Relaxed structures from a DFT study of Si on Hf's site paired with one Hf vacancy in HfSi (Pnma)

They can include metastable forms and reference structures, such as a clean host or a free molecule. Learned potentials proposed many of the starting structures, and made any amorphous part.

A periodic cell (Hf46Si49), relaxed in r2SCAN:
95
Lattice="6.8676 0 10.4524 6.8676 0 -10.4524 6.8676 11.3133 0" pbc="T T T"
Si 8.126 1.759 -9.899
Si 13.506 10.435 -8.621
Hf 11.516 8.499 -8.487
Hf 9.054 2.822 -7.226
Hf 9.091 6.596 -7.183
Si 7.13 0.917 -7.093
Si 14.006 8.497 -7.133
Si 10.585 4.696 -5.969
Si 10.594 8.477 -5.955
Hf 5.666 2.825 -5.864
Hf 12.533 6.581 -5.885
Hf 12.52 10.358 -5.868
Hf 8.065 0.937 -4.565
Hf 8.076 4.704 -4.574
Hf 14.941 8.492 -4.587
Si 10.009 2.799 -4.515
Si 10.011 6.587 -4.5
Si 10.008 10.369 -4.501
Si 16.876 10.39 -4.511
Hf 4.642 0.94 -3.265
Hf 11.508 0.938 -3.269
Si 6.576 2.823 -3.334
Hf 11.512 4.695 -3.276
Si 6.577 6.597 -3.345
Si 13.44 6.6 -3.345
Hf 11.498 8.482 -3.262
Si 13.441 10.369 -3.337
Hf 9.111 2.822 -1.955
Hf 9.105 6.592 -1.959
Hf 15.964 6.6 -1.956
Hf 9.103 10.348 -1.985
Hf 15.97 10.371 -1.958
Si 7.177 0.94 -1.869
Si 7.17 4.709 -1.885
Si 14.029 4.715 -1.889
Si 7.171 8.477 -1.888
Si 14.03 8.487 -1.891
Si 3.749 0.92 -0.745
Si 10.609 0.939 -0.709
Hf 5.672 2.832 -0.668
Si 3.725 4.726 -0.712
Si 10.617 4.701 -0.72
Hf 5.665 6.598 -0.656
Hf 12.535 6.599 -0.657
Si 10.588 8.492 -0.702
Si 17.462 8.483 -0.732
Hf 19.38 10.348 -0.68
Hf 12.543 10.359 -0.661
Hf 12.596 2.792 -0.618
Hf 8.075 8.478 0.641
Hf 8.089 0.946 0.655
Si 10.012 2.828 0.733
Hf 8.079 4.707 0.66
Hf 14.959 4.744 0.656
Si 10.01 6.597 0.72
Si 16.882 6.623 0.732
Hf 14.936 8.494 0.654
Si 9.993 10.418 0.69
Si 16.872 10.363 0.725
Si 3.326 2.823 0.773
Si 6.489 2.775 1.909
Si 13.401 2.852 1.941
Si 6.588 6.609 1.883
Si 13.438 6.617 1.885
Hf 11.503 8.5 1.946
Si 13.353 10.441 1.903
Hf 11.471 0.928 1.979
Hf 11.504 4.727 1.965
Hf 4.656 4.751 1.964
Si 7.133 0.947 3.339
Hf 9.112 2.826 3.272
Si 7.168 4.698 3.314
Si 14.02 4.731 3.348
Hf 9.09 6.611 3.267
Si 14.027 8.508 3.31
Hf 9.064 10.355 3.272
Hf 15.975 10.378 3.27
Si 3.748 0.944 4.411
Si 10.601 0.943 4.51
Si 10.597 4.717 4.505
Si 10.589 8.499 4.485
Hf 5.674 2.833 4.583
Hf 12.526 6.616 4.566
Hf 12.529 10.368 4.564
Hf 8.069 0.941 5.874
Hf 8.066 4.707 5.878
Hf 14.938 8.481 5.869
Si 10.004 2.826 5.966
Si 10.003 6.605 5.952
Si 6.59 2.809 7.128
Si 13.436 10.366 7.077
Hf 11.506 4.715 7.189
Hf 11.504 8.488 7.179
Hf 9.095 2.821 8.527
Si 7.187 0.881 8.575

A periodic cell (Hf46Si49), relaxed in r2SCAN:
95
Lattice="6.8676 0 10.4524 6.8676 0 -10.4524 6.8676 11.3133 0" pbc="T T T"
Si 13.439 10.381 -8.582
Hf 11.511 8.492 -8.502
Hf 9.085 2.829 -7.183
Hf 9.096 6.589 -7.191
Si 7.154 0.958 -7.116
Si 14.037 8.494 -7.128
Si 10.582 8.493 -5.964
Hf 5.67 2.829 -5.882
Si 10.627 4.731 -5.915
Hf 12.536 6.648 -5.87
Hf 12.531 10.371 -5.891
Hf 8.075 0.945 -4.574
Hf 8.075 4.712 -4.574
Hf 14.929 8.471 -4.573
Si 10.007 2.829 -4.487
Si 9.994 6.623 -4.494
Si 16.861 10.347 -4.494
Si 10.008 10.37 -4.503
Hf 4.634 0.943 -3.279
Hf 11.499 0.933 -3.271
Si 6.57 2.829 -3.344
Hf 11.499 4.724 -3.271
Si 6.577 6.6 -3.341
Si 13.458 6.567 -3.325
Hf 11.514 8.477 -3.269
Si 13.444 10.37 -3.34
Hf 9.073 2.829 -1.969
Hf 9.094 6.594 -1.955
Hf 15.957 6.583 -1.97
Hf 9.089 10.387 -1.97
Hf 15.962 10.377 -1.955
Si 7.161 0.941 -1.89
Si 7.161 4.716 -1.89
Si 7.167 8.496 -1.892
Si 14.034 8.475 -1.892
Si 13.957 4.619 -1.824
Si 3.732 0.939 -0.733
Si 10.673 1.004 -0.712
Hf 5.663 2.829 -0.675
Si 3.732 4.718 -0.733
Si 10.673 4.654 -0.713
Hf 5.67 6.605 -0.657
Hf 12.524 6.591 -0.668
Si 10.59 8.487 -0.736
Si 17.457 8.483 -0.736
Hf 12.537 10.366 -0.657
Hf 19.392 10.38 -0.668
Hf 8.064 0.937 0.649
Hf 8.064 4.72 0.649
Hf 1.236 0.942 0.674
Si 3.134 2.829 0.712
Si 10.028 2.829 0.72
Hf 14.971 4.715 0.674
Si 10.01 6.588 0.698
Si 16.882 6.602 0.72
Hf 8.076 8.49 0.654
Hf 14.944 8.481 0.654
Si 10.015 10.368 0.72
Si 16.878 10.382 0.698
Si 6.595 2.829 1.822
Si 13.428 2.829 1.839
Si 6.582 6.59 1.902
Si 13.439 6.59 1.87
Si 13.45 10.381 1.902
Hf 11.497 0.943 1.96
Hf 4.635 0.951 1.956
Hf 4.635 4.707 1.955
Hf 11.497 4.714 1.96
Hf 11.511 8.479 1.951
Hf 9.099 2.829 3.248
Hf 9.096 6.593 3.249
Hf 15.964 10.378 3.249
Si 14.022 4.699 3.336
Si 14.037 8.477 3.325
Hf 9.097 10.382 3.262
Si 7.092 1 3.396
Si 7.092 4.658 3.396
Si 5.203 2.83 4.014
Si 3.761 0.927 4.538
Si 10.593 0.944 4.488
Si 10.593 4.714 4.488
Si 10.582 8.477 4.488
Hf 12.531 6.599 4.562
Hf 12.536 10.323 4.582
Hf 8.101 0.948 5.89
Si 10.012 2.829 5.936
Hf 8.101 4.709 5.89
Si 10.007 6.601 5.95
Hf 14.929 8.5 5.879
Si 6.557 2.829 7.089
Si 13.458 10.404 7.128
Hf 11.502 4.715 7.174
Hf 11.514 8.493 7.184
Hf 9.12 2.829 8.488
Si 7.09 1.039 8.629

A periodic cell (Hf46Si49), relaxed in r2SCAN:
95
Lattice="6.8676 0 10.4524 6.8676 0 -10.4524 6.8676 11.3133 0" pbc="T T T"
Si 13.45 10.384 -8.559
Hf 11.517 8.499 -8.478
Hf 9.111 2.833 -7.156
Hf 9.1 6.595 -7.167
Si 7.166 0.964 -7.098
Si 14.045 8.501 -7.102
Hf 5.677 2.832 -5.859
Si 10.624 4.764 -5.891
Si 10.588 8.504 -5.935
Hf 12.54 10.383 -5.869
Hf 12.54 6.665 -5.845
Hf 8.091 0.957 -4.554
Hf 8.091 4.708 -4.554
Si 10.043 2.832 -4.456
Si 10.002 6.639 -4.463
Hf 14.937 8.478 -4.547
Si 16.87 10.339 -4.463
Si 10.002 10.386 -4.478
Hf 4.653 0.949 -3.257
Hf 11.512 0.901 -3.26
Si 6.586 2.832 -3.323
Hf 11.512 4.764 -3.259
Si 6.591 6.595 -3.323
Si 13.473 6.585 -3.284
Si 13.459 10.383 -3.323
Hf 11.53 8.499 -3.244
Si 7.173 0.948 -1.868
Hf 9.092 2.832 -1.943
Si 13.951 4.583 -1.891
Si 7.173 4.717 -1.868
Hf 9.11 6.591 -1.929
Hf 15.958 6.593 -1.938
Si 7.18 8.481 -1.868
Si 14.047 8.497 -1.868
Hf 9.091 10.385 -1.938
Hf 15.978 10.387 -1.929
Si 3.742 0.941 -0.718
Si 10.71 1.023 -0.688
Si 10.71 4.642 -0.688
Si 3.742 4.723 -0.718
Si 10.606 8.485 -0.712
Si 17.474 8.493 -0.712
Hf 5.675 2.832 -0.645
Hf 5.677 6.604 -0.633
Hf 12.551 6.589 -0.646
Hf 12.544 10.374 -0.633
Hf 19.419 10.389 -0.646
Hf 8.073 0.936 0.669
Hf 1.221 0.952 0.665
Si 3.136 2.833 0.718
Si 10.033 2.832 0.743
Hf 8.073 4.729 0.669
Hf 14.957 4.713 0.665
Si 10.023 6.588 0.717
Si 16.878 6.611 0.738
Hf 8.083 8.49 0.677
Hf 14.95 8.488 0.677
Si 10.01 10.367 0.738
Si 16.89 10.39 0.717
Si 6.622 2.832 1.859
Si 13.432 2.832 1.859
Si 6.592 6.598 1.923
Si 13.45 6.594 1.893
Si 13.459 10.381 1.923
Hf 4.64 0.929 1.961
Hf 11.502 0.943 1.991
Hf 4.64 4.736 1.961
Hf 11.502 4.722 1.991
Hf 11.517 8.479 1.975
Hf 9.104 2.832 3.265
Hf 9.105 6.6 3.274
Hf 9.1 10.383 3.285
Hf 15.973 10.378 3.274
Si 7.112 0.983 3.415
Si 7.112 4.682 3.415
Si 14.033 4.701 3.354
Si 14.045 8.477 3.351
Si 5.055 2.832 3.821
Si 10.588 0.954 4.521
Si 10.588 4.711 4.521
Si 10.588 8.474 4.517
Si 3.757 0.901 4.561
Hf 12.54 6.595 4.583
Hf 12.54 10.313 4.607
Hf 8.071 0.97 5.944
Si 6.107 2.832 5.877
Hf 8.071 4.695 5.944
Hf 14.937 8.5 5.905
Si 9.993 2.832 5.98
Si 10.002 6.593 5.974
Hf 11.521 4.716 7.195
Hf 11.53 8.479 7.208
Si 13.473 10.393 7.168
Hf 9.155 2.832 8.505
Si 7.083 1.082 8.562

A periodic cell (Hf46Si49), relaxed in r2SCAN:
95
Lattice="6.8676 0 10.4524 6.8676 0 -10.4524 6.8676 11.3133 0" pbc="T T T"
Si 13.444 10.368 -8.564
Hf 11.511 8.483 -8.495
Hf 9.103 2.819 -7.173
Hf 9.103 6.594 -7.172
Si 7.164 0.939 -7.11
Si 14.035 8.477 -7.116
Hf 5.669 2.824 -5.878
Si 10.604 4.738 -5.897
Hf 12.524 6.64 -5.867
Si 10.585 8.496 -5.945
Hf 12.538 10.37 -5.88
Hf 8.086 0.951 -4.575
Hf 8.102 4.692 -4.577
Hf 14.942 8.483 -4.57
Si 9.992 6.631 -4.479
Si 10.008 10.376 -4.489
Si 10.158 2.747 -4.424
Si 16.955 10.406 -4.434
Hf 4.652 0.946 -3.271
Si 6.585 2.829 -3.341
Hf 11.506 4.762 -3.263
Si 6.594 6.588 -3.344
Si 13.453 6.594 -3.326
Hf 11.52 8.497 -3.262
Si 13.454 10.374 -3.339
Si 7.168 0.941 -1.891
Hf 9.086 2.822 -1.948
Si 13.987 4.635 -1.945
Si 7.168 4.711 -1.886
Hf 9.098 6.596 -1.946
Hf 15.949 6.585 -1.947
Si 7.163 8.495 -1.907
Si 14.033 8.483 -1.884
Hf 9.098 10.378 -1.949
Hf 15.949 10.369 -1.941
Si 10.623 0.941 -0.771
Si 3.736 0.94 -0.731
Hf 5.671 2.826 -0.656
Si 3.727 4.708 -0.731
Si 10.609 4.705 -0.734
Hf 5.672 6.603 -0.655
Si 10.604 8.484 -0.725
Si 17.471 8.484 -0.736
Hf 12.545 2.816 -0.631
Hf 12.542 6.592 -0.649
Hf 12.545 10.365 -0.649
Hf 19.416 10.375 -0.644
Hf 8.068 8.481 0.65
Hf 1.214 0.926 0.659
Hf 8.082 0.928 0.659
Si 3.123 2.823 0.715
Si 10.015 2.808 0.725
Hf 8.089 4.716 0.652
Hf 14.935 4.714 0.653
Si 10.016 6.598 0.73
Si 16.875 6.602 0.726
Hf 14.948 8.49 0.655
Si 10.003 10.358 0.727
Si 16.887 10.38 0.731
Si 6.628 2.822 1.847
Hf 4.64 0.924 1.944
Si 13.454 2.82 1.892
Si 6.588 6.582 1.904
Si 13.447 6.599 1.892
Si 13.46 10.377 1.908
Hf 11.502 0.943 1.967
Hf 4.637 4.718 1.955
Hf 11.51 4.702 1.954
Hf 11.51 8.483 1.969
Hf 9.107 2.824 3.261
Si 14.032 4.713 3.343
Hf 9.096 6.585 3.27
Si 14.039 8.481 3.342
Hf 9.085 10.362 3.267
Hf 15.965 10.372 3.275
Si 7.119 0.979 3.398
Si 7.101 4.66 3.403
Si 5.051 2.79 3.83
Si 3.729 0.878 4.522
Si 10.592 0.945 4.513
Si 10.589 4.706 4.509
Si 10.569 8.485 4.521
Hf 12.527 6.604 4.575
Hf 12.533 10.324 4.574
Hf 8.091 0.937 5.904
Si 6.033 2.732 5.926
Hf 8.063 4.694 5.914
Hf 14.934 8.506 5.9
Si 9.979 2.827 5.974
Si 9.995 6.585 5.958
Hf 11.516 4.704 7.184
Hf 11.521 8.466 7.188
Si 13.353 10.437 7.155
Si 7.127 0.983 8.515
Hf 9.099 2.812 8.504
